Relaxed structures: LaFe5Al7

In LaFe5Al7, one Al atom in 14 (next to 7 Al, 6 Fe and 1 La) was replaced by Zn or Pb. All runs used one cell of 26 atoms, in which the atoms and the lattice relaxed.

LaFe5Al7 (C2), spin-polarized, relaxed in PBEsol:
{"group": "C2", "cell": {"a": 9.99, "b": 8.679, "c": 4.974, "beta": 119.85}, "sites": [["Al", "2a", 0, 0.3391, 0], ["Al", "2a", 0, 0.653, 0], ["Al", "2b", 0, 0.7662, 0.5], ["Al", "4c", 0.1549, 0.4854, 0.6549], ["Al", "4c", 0.2157, 0.9992, 0.7156], ["Fe", "2b", 0, 0.2327, 0.5], ["Fe", "4c", 0.2485, 0.2435, 0.4964], ["Fe", "4c", 0.2485, 0.2435, 0.0005], ["La", "2a", 0, 0.0012, 0]]}

Zn substituting for Al (next to 7 Al, 6 Fe and 1 La) in LaFe5Al7 (C2), 1 in 14, spin-polarized, relaxed in PBEsol:
26
Lattice="-2.4913 4.3313 4.3255 2.4913 -4.3313 4.3255 7.4763 4.3328 4.3255" pbc="T T T"
La 0 0 0.079
Zn 0 0 2.963
Al 2.497 -1.344 4.193
Al 2.499 1.341 4.199
Al 0.002 2.448 4.3
Al 4.984 2.465 4.314
La 2.493 4.332 4.333
Al 4.984 0.001 5.644
Al 0 0 5.689
Fe 0.006 4.327 6.336
Fe 4.979 4.337 6.336
Fe 1.25 -2.16 6.416
Fe 3.734 -2.17 6.429
Fe 1.257 2.17 6.421
Fe 3.73 2.18 6.431
Fe 6.233 2.172 6.429
Al 2.495 0.002 6.628
Al 7.473 0 6.628
Al 2.493 4.332 7.258
Al 4.977 2.992 8.525
Al 4.979 5.677 8.519
Al 2.493 1.868 8.639
Al 7.475 1.884 8.625
Fe 6.219 2.163 10.746
Fe 6.226 6.493 10.741
Fe 3.747 2.153 10.757

Pb substituting for Al (next to 7 Al, 6 Fe and 1 La) in LaFe5Al7 (C2), 1 in 14, spin-polarized, relaxed in PBEsol:
26
Lattice="-2.5119 4.3839 4.3613 2.5119 -4.3839 4.3613 7.5351 4.3835 4.3613" pbc="T T T"
Pb 0 0 2.976
Al 2.559 1.381 4.244
Al 2.559 -1.375 4.252
Al 5.024 2.519 4.357
Al -0.002 2.582 4.382
Al 0 0 5.719
Al 5.024 0 5.683
Fe 0.075 4.384 6.386
Fe 4.948 4.383 6.386
Fe 1.226 -2.126 6.478
Fe 3.802 -2.126 6.483
Fe 6.245 2.126 6.483
Fe 1.264 2.201 6.484
Fe 3.762 2.202 6.488
Al 2.515 0.015 6.661
Al 7.532 -0.016 6.661
Al 2.512 4.384 7.31
Al 4.976 3.003 8.606
Al 4.976 5.759 8.614
La 0 0 8.681
La 5.024 0 8.716
Al 7.537 1.801 8.743
Al 2.511 1.864 8.718
Fe 3.773 2.181 10.85
Fe 6.271 2.182 10.845
Fe 6.309 6.51 10.84
